Relaxed point defects in MgO (Fm-3m)

Each is one defect in a periodic cell, named by the atoms that it adds and removes. Nearby atoms may have rearranged, and its site needn't be the most stable one. Unless it was free, the lattice is the bulk crystal's, which may come from another functional.

One interstitial F atom (FMg80O80, charge -1), relaxed in r2SCAN:
161
Lattice="-4.2046 8.4093 8.4093 -8.4093 8.4093 -4.2046 -4.2046 -8.4093 8.4093" pbc="T T T"
O -4.206 4.207 -2.097
Mg -8.424 6.309 -2.094
O -6.313 6.308 -2.096
O -8.414 8.407 -2.091
Mg -0.005 0.001 0.004
O -4.2 2.111 -0.01
Mg -2.103 2.094 -0.005
O -10.512 4.205 0.005
Mg -8.413 4.203 -0.005
O -6.322 4.206 -0.017
Mg -4.214 4.205 -0.012
O -8.414 6.306 0
Mg -6.309 6.306 -0.006
Mg -8.409 8.411 0.001
O -4.259 4.203 2.045
O -4.208 -0.007 2.103
Mg -2.108 -0.007 2.095
O -2.106 2.05 2.051
O -10.51 2.11 2.108
Mg -8.41 2.099 2.102
O -6.317 2.104 2.097
Mg -4.207 2.101 2.098
Mg -10.507 4.202 2.108
O -8.408 4.204 2.097
Mg -6.315 4.202 2.087
O -10.507 6.305 2.103
Mg -8.404 6.307 2.098
O -6.309 6.307 2.093
Mg -10.511 8.41 2.103
O -8.404 8.4 2.101
O -10.518 10.498 2.105
Mg -8.38 10.479 2.13
Mg -10.552 12.577 2.131
O -2.311 3.997 3.998
Mg -6.306 -2.113 4.214
O -4.202 -2.102 4.216
Mg -2.107 -2.101 4.21
Mg -8.422 0.002 4.212
O -6.322 -0.014 4.209
Mg -4.22 -0.01 4.204
O -2.107 -0.008 4.207
O -4.262 2.046 4.2
O -12.614 2.11 4.209
Mg -10.513 2.11 4.221
O -8.407 2.107 4.208
Mg -6.318 2.088 4.201
Mg -2.129 2.071 4.179
Mg -12.607 4.204 4.213
O -10.501 4.202 4.204
Mg -8.403 4.203 4.203
O -6.314 4.201 4.199
Mg -4.237 4.177 4.175
O -12.608 6.308 4.2
Mg -10.496 6.307 4.198
O -8.392 6.303 4.19
Mg -6.3 6.306 4.199
O -4.215 6.31 4.197
O -10.506 8.405 4.196
Mg -8.402 8.401 4.213
O -6.303 8.4 4.205
Mg -10.503 10.506 4.206
O -10.52 12.608 4.212
O -10.517 0.054 4.262
O -8.405 10.458 4.256
Mg -6.298 -4.205 6.319
O -4.189 -4.203 6.325
Mg -8.41 -2.099 6.306
O -6.305 -2.1 6.318
Mg -4.203 -2.103 6.314
Mg -10.516 0.012 6.318
O -8.409 0.002 6.315
Mg -6.312 -0.003 6.307
O -4.208 -0.007 6.31
Mg -12.622 2.098 6.307
O -10.508 2.114 6.323
Mg -8.41 2.103 6.312
O -6.314 2.097 6.308
Mg -4.213 2.097 6.295
O -12.605 4.2 6.3
Mg -10.502 4.213 6.308
O -8.399 4.201 6.305
Mg -6.307 4.2 6.306
O -4.221 4.199 6.308
Mg -12.585 6.331 6.28
O -10.454 6.308 6.254
Mg -8.398 6.305 6.298
O -6.314 6.303 6.306
Mg -4.239 6.333 6.332
Mg -10.506 8.41 6.304
O -8.399 8.4 6.311
Mg -6.313 8.418 6.308
O -12.608 8.462 6.252
Mg -12.613 10.52 6.292
O -10.512 10.519 6.303
Mg -8.409 10.503 6.312
O -12.625 12.612 6.309
Mg -10.518 12.614 6.299
O -12.406 6.51 8.208
O -6.305 -4.202 8.403
O -8.411 -2.1 8.399
Mg -6.306 -2.099 8.411
O -10.507 -0.008 8.407
Mg -8.404 -0.003 8.41
O -6.306 0.002 8.403
Mg -4.2 0.012 8.4
O -12.607 2.089 8.408
Mg -10.503 2.098 8.423
O -8.4 2.098 8.409
Mg -6.306 2.103 8.406
O -4.208 2.114 8.395
Mg -12.578 4.172 8.386
O -10.494 4.199 8.409
Mg -8.409 4.2 8.411
O -6.317 4.201 8.411
Mg -4.215 4.214 8.41
Mg -10.479 6.332 8.385
O -8.402 6.303 8.411
Mg -6.319 6.306 8.42
Mg -12.587 8.439 8.383
Mg -8.404 8.417 8.409
O -6.318 8.401 8.406
O -10.46 8.461 8.405
O -12.615 10.519 8.405
Mg -10.504 10.519 8.403
O -4.263 6.307 8.464
F -13.668 5.253 9.468
Mg -6.331 -4.23 10.481
Mg -8.409 -2.113 10.503
O -6.307 -2.098 10.499
Mg -10.495 -0.01 10.514
O -8.393 -0.014 10.509
Mg -6.294 0.002 10.506
O -10.452 2.045 10.517
Mg -8.397 2.088 10.517
O -6.308 2.108 10.509
Mg -10.476 4.177 10.542
O -8.402 4.202 10.519
Mg -6.313 4.205 10.514
Mg -12.58 6.339 10.543
O -10.5 6.311 10.52
Mg -8.415 6.307 10.519
O -6.324 6.305 10.528
Mg -14.744 8.441 10.54
O -12.61 8.421 10.518
Mg -10.509 8.414 10.504
O -12.4 3.995 10.717
O -14.929 6.517 10.718
Mg -6.338 -2.071 12.586
Mg -8.411 0.004 12.623
O -6.309 0.012 12.609
Mg -10.507 2.1 12.619
O -8.398 2.104 12.619
Mg -6.306 2.099 12.615
Mg -12.589 4.178 12.642
Mg -8.4 4.202 12.63
Mg -14.746 6.332 12.643
O -12.613 6.309 12.627
O -10.456 4.202 12.673
O -8.463 0.054 14.721
O -10.517 2.111 14.727
Mg -8.417 2.109 14.723

One interstitial F atom (FMg80O80, charge +1), relaxed in r2SCAN:
161
Lattice="-4.2046 8.4093 8.4093 -8.4093 8.4093 -4.2046 -4.2046 -8.4093 8.4093" pbc="T T T"
O -4.203 4.202 -2.099
Mg -8.428 6.29 -2.107
O -6.312 6.282 -2.101
O -8.412 8.407 -2.105
O -4.209 2.103 -0.001
Mg -2.117 2.102 -0.008
Mg -8.41 4.202 -0.009
O -6.307 4.201 -0.004
Mg -4.202 4.201 -0.004
O -8.412 6.307 -0.01
Mg -6.309 6.292 0.005
Mg -8.417 8.406 -0.002
Mg -6.309 0 2.105
O -4.213 -0.004 2.102
Mg -2.122 -0.018 2.097
O -10.501 2.112 2.097
Mg -8.398 2.092 2.08
O -6.311 2.098 2.099
Mg -4.21 2.102 2.099
O -2.125 2.096 2.102
Mg -10.518 4.215 2.08
O -8.409 4.203 2.073
Mg -6.28 4.209 2.081
O -4.188 4.205 2.084
O -10.51 6.303 2.097
Mg -8.404 6.333 2.079
O -6.301 6.314 2.085
Mg -10.509 8.409 2.098
O -8.408 8.429 2.081
Mg -6.307 8.401 2.115
O -10.509 10.509 2.101
Mg -8.423 10.512 2.115
Mg -10.511 12.615 2.11
Mg -10.505 2.106 4.127
Mg -8.389 4.225 4.069
O -6.243 4.208 4.141
O -8.405 6.374 4.14
Mg -6.307 -2.105 4.208
O -4.208 -2.102 4.207
Mg -2.107 -2.104 4.2
O -10.508 0.018 4.23
Mg -8.408 -0.017 4.192
O -6.312 0.003 4.215
Mg -4.204 -0.002 4.203
O -2.104 -0.003 4.197
O -12.595 2.105 4.229
O -8.423 2.106 4.24
Mg -6.288 2.115 4.19
O -4.199 2.098 4.204
Mg -2.116 2.096 4.214
O -10.506 4.19 4.238
Mg -4.183 4.21 4.181
O -2.1 4.202 4.202
O -12.606 6.301 4.211
Mg -10.496 6.327 4.19
Mg -6.295 6.319 4.194
O -4.187 6.312 4.202
Mg -12.609 8.411 4.204
O -10.513 8.419 4.203
Mg -8.403 8.434 4.182
O -6.298 8.423 4.205
Mg -10.513 10.514 4.208
O -8.411 10.516 4.209
Mg -12.604 12.611 4.215
O -10.514 12.611 4.211
O -12.608 14.715 4.208
O -8.042 4.575 5.94
Mg -6.306 -4.206 6.306
O -4.197 -4.208 6.311
Mg -8.401 -2.125 6.308
O -6.302 -2.108 6.309
Mg -4.196 -2.106 6.307
Mg -10.535 -0.12 6.311
O -8.429 -0.028 6.309
Mg -6.268 -0.034 6.31
O -4.196 -0.007 6.307
Mg -8.274 1.935 6.321
F -10.643 1.975 6.31
Mg -12.732 2.079 6.31
O -6.287 2.105 6.307
Mg -4.186 2.09 6.308
O -12.639 4.184 6.307
Mg -6.161 4.229 6.289
O -4.169 4.207 6.307
Mg -10.677 4.337 6.319
Mg -12.644 6.344 6.307
O -10.509 6.326 6.308
Mg -4.183 6.334 6.303
O -6.245 6.369 6.298
Mg -8.386 6.456 6.288
O -12.619 8.416 6.303
Mg -10.523 8.43 6.306
O -8.407 8.447 6.308
Mg -6.28 8.432 6.303
Mg -12.616 10.512 6.307
O -10.517 10.515 6.308
Mg -8.412 10.519 6.307
O -12.622 12.61 6.304
Mg -10.514 12.605 6.308
O -8.909 3.703 6.686
O -6.302 -4.209 8.405
Mg -4.218 -4.203 8.394
O -8.41 -2.108 8.406
Mg -6.305 -2.107 8.408
O -10.52 0.008 8.389
Mg -8.411 -0.032 8.441
O -6.302 -0.009 8.403
O -12.609 2.096 8.389
Mg -6.304 2.095 8.426
O -4.207 2.104 8.408
Mg -12.644 4.204 8.441
O -6.327 4.196 8.391
O -12.621 6.31 8.405
Mg -10.52 6.311 8.427
O -8.421 6.288 8.392
Mg -6.311 6.305 8.392
O -14.711 8.414 8.41
Mg -12.615 8.412 8.407
O -10.514 8.409 8.409
Mg -8.414 8.42 8.419
O -6.31 8.416 8.411
Mg -4.208 8.406 8.41
Mg -14.712 10.512 8.405
O -12.613 10.51 8.406
Mg -10.512 10.512 8.405
O -8.427 2.015 8.471
Mg -10.519 2.096 8.522
O -10.598 4.188 8.471
Mg -8.432 4.184 8.525
Mg -6.322 -4.198 10.505
Mg -8.405 -2.104 10.514
O -6.304 -2.102 10.507
O -8.41 -0.018 10.528
Mg -6.31 0.002 10.514
O -10.52 2.098 10.541
Mg -8.405 2.076 10.542
O -6.307 2.102 10.514
O -12.636 4.202 10.532
Mg -10.541 4.21 10.544
O -8.42 4.199 10.533
Mg -6.305 4.201 10.518
O -14.711 6.316 10.517
Mg -12.618 6.306 10.515
O -10.517 6.31 10.52
Mg -8.416 6.312 10.52
O -6.317 6.299 10.503
Mg -14.711 8.41 10.504
O -12.616 8.412 10.516
Mg -6.307 -2.096 12.614
Mg -8.403 0 12.618
Mg -10.511 2.103 12.623
O -8.404 2.105 12.62
Mg -12.621 4.202 12.623
O -10.515 4.205 12.623
Mg -8.412 4.205 12.617
O -6.309 4.205 12.61
Mg -14.716 6.292 12.609
O -12.618 6.307 12.619
O -8.384 0.024 14.725
O -10.504 2.108 14.723
Mg -8.408 2.106 14.71

One interstitial F atom (FMg80O80, charge +2, atomic moments summing to 0.9 μB), relaxed in r2SCAN:
161
Lattice="-4.2046 8.4093 8.4093 -8.4093 8.4093 -4.2046 -4.2046 -8.4093 8.4093" pbc="T T T"
O -4.202 4.202 -2.099
Mg -8.426 6.29 -2.103
O -6.313 6.277 -2.103
O -8.41 8.408 -2.103
O -4.21 2.111 0.007
Mg -2.12 2.105 -0.003
Mg -8.41 4.203 -0.007
O -6.311 4.204 0.004
Mg -4.208 4.201 0
O -8.41 6.307 -0.004
Mg -6.312 6.288 0.007
Mg -8.417 8.401 -0.001
Mg -6.307 0.001 2.107
O -4.213 -0.003 2.105
Mg -2.121 -0.016 2.101
O -10.502 2.11 2.102
Mg -8.399 2.093 2.079
O -6.314 2.104 2.109
Mg -4.211 2.103 2.105
O -2.129 2.097 2.107
Mg -10.517 4.213 2.078
O -8.41 4.203 2.095
Mg -6.292 4.206 2.087
O -4.206 4.207 2.105
O -10.503 6.301 2.108
Mg -8.405 6.322 2.084
O -6.309 6.308 2.103
Mg -10.505 8.406 2.099
O -8.403 8.415 2.096
Mg -6.309 8.401 2.115
O -10.499 10.505 2.099
Mg -8.417 10.513 2.11
Mg -10.5 12.614 2.107
Mg -10.512 2.099 4.126
Mg -8.396 4.217 4.095
O -2.103 -4.204 4.204
Mg -6.304 -2.112 4.208
O -4.204 -2.105 4.208
Mg -2.105 -2.105 4.203
O -10.505 0.018 4.231
Mg -8.407 -0.04 4.183
O -6.311 -0.003 4.218
Mg -4.198 -0.007 4.204
O -2.1 -0.004 4.201
O -12.593 2.107 4.232
O -8.419 2.1 4.248
Mg -6.28 2.095 4.189
O -4.202 2.101 4.211
Mg -2.114 2.095 4.214
O -10.51 4.196 4.247
O -6.294 4.201 4.203
Mg -4.174 4.208 4.188
O -2.101 4.202 4.203
O -12.611 6.303 4.216
Mg -10.514 6.337 4.191
O -8.412 6.323 4.2
Mg -6.294 6.322 4.209
O -4.2 6.311 4.207
Mg -12.607 8.414 4.204
O -10.505 8.418 4.206
Mg -8.403 8.447 4.188
O -6.304 8.418 4.206
O -12.61 10.514 4.203
Mg -10.506 10.518 4.206
O -8.405 10.521 4.201
Mg -12.583 12.613 4.222
O -10.504 12.612 4.206
O -12.609 14.714 4.206
O -8.015 4.602 6.201
Mg -6.308 -4.207 6.304
O -4.195 -4.209 6.316
Mg -8.4 -2.138 6.307
O -6.296 -2.115 6.313
Mg -4.193 -2.112 6.307
Mg -10.538 -0.13 6.308
O -8.425 -0.059 6.309
Mg -6.25 -0.059 6.309
O -4.191 -0.012 6.31
Mg -8.24 1.861 6.31
F -10.631 1.981 6.318
Mg -12.74 2.075 6.307
O -6.277 2.103 6.307
Mg -4.166 2.078 6.31
O -12.667 4.19 6.31
Mg -6.101 4.205 6.309
O -4.148 4.204 6.308
Mg -10.748 4.376 6.307
O -10.509 6.34 6.309
O -6.27 6.347 6.306
Mg -4.175 6.337 6.309
Mg -12.669 6.366 6.307
Mg -8.41 6.518 6.307
O -12.625 8.424 6.302
Mg -6.278 8.442 6.307
Mg -10.534 8.453 6.308
O -8.409 8.472 6.31
Mg -12.616 10.519 6.311
O -10.519 10.522 6.306
Mg -8.411 10.532 6.308
O -12.62 12.612 6.303
Mg -10.51 12.605 6.311
O -8.972 3.64 6.405
O -6.312 -4.207 8.41
Mg -4.239 -4.204 8.391
O -8.416 -2.111 8.413
Mg -6.313 -2.11 8.412
O -10.511 0.013 8.388
Mg -8.41 -0.045 8.435
O -6.31 -0.002 8.4
O -12.598 2.102 8.385
O -8.423 2.078 8.396
Mg -6.281 2.094 8.424
Mg -12.654 4.207 8.434
O -10.534 4.194 8.394
O -6.319 4.195 8.394
O -12.614 6.308 8.398
Mg -10.52 6.338 8.427
O -8.42 6.298 8.394
Mg -6.302 6.313 8.399
Mg -12.618 8.42 8.408
O -10.513 8.419 8.41
Mg -8.413 8.443 8.43
O -6.31 8.415 8.411
Mg -4.207 8.406 8.411
Mg -14.713 10.513 8.406
O -12.615 10.514 8.408
Mg -10.512 10.519 8.407
Mg -10.523 2.091 8.502
Mg -8.412 4.204 8.516
Mg -6.333 -4.195 10.508
Mg -8.411 -2.104 10.519
O -6.316 -2.093 10.511
O -8.417 0.002 10.511
Mg -6.317 0.009 10.514
O -10.509 2.105 10.521
Mg -8.404 2.09 10.543
O -6.315 2.107 10.504
O -12.612 4.202 10.509
Mg -10.526 4.213 10.542
O -8.416 4.2 10.518
Mg -6.299 4.205 10.527
O -14.706 6.315 10.514
Mg -12.615 6.306 10.509
O -10.512 6.304 10.51
Mg -8.413 6.317 10.527
O -6.316 6.3 10.502
Mg -14.71 8.407 10.502
O -12.614 8.412 10.515
Mg -6.311 -2.095 12.616
Mg -8.404 0.005 12.619
O -6.306 0.004 12.612
Mg -10.508 2.107 12.624
O -8.404 2.106 12.618
Mg -12.613 4.201 12.62
O -10.509 4.204 12.617
Mg -8.41 4.205 12.619
Mg -14.712 6.29 12.606
O -12.613 6.297 12.612
O -8.39 0.018 14.726
O -10.501 2.112 14.726
Mg -8.41 2.105 14.708
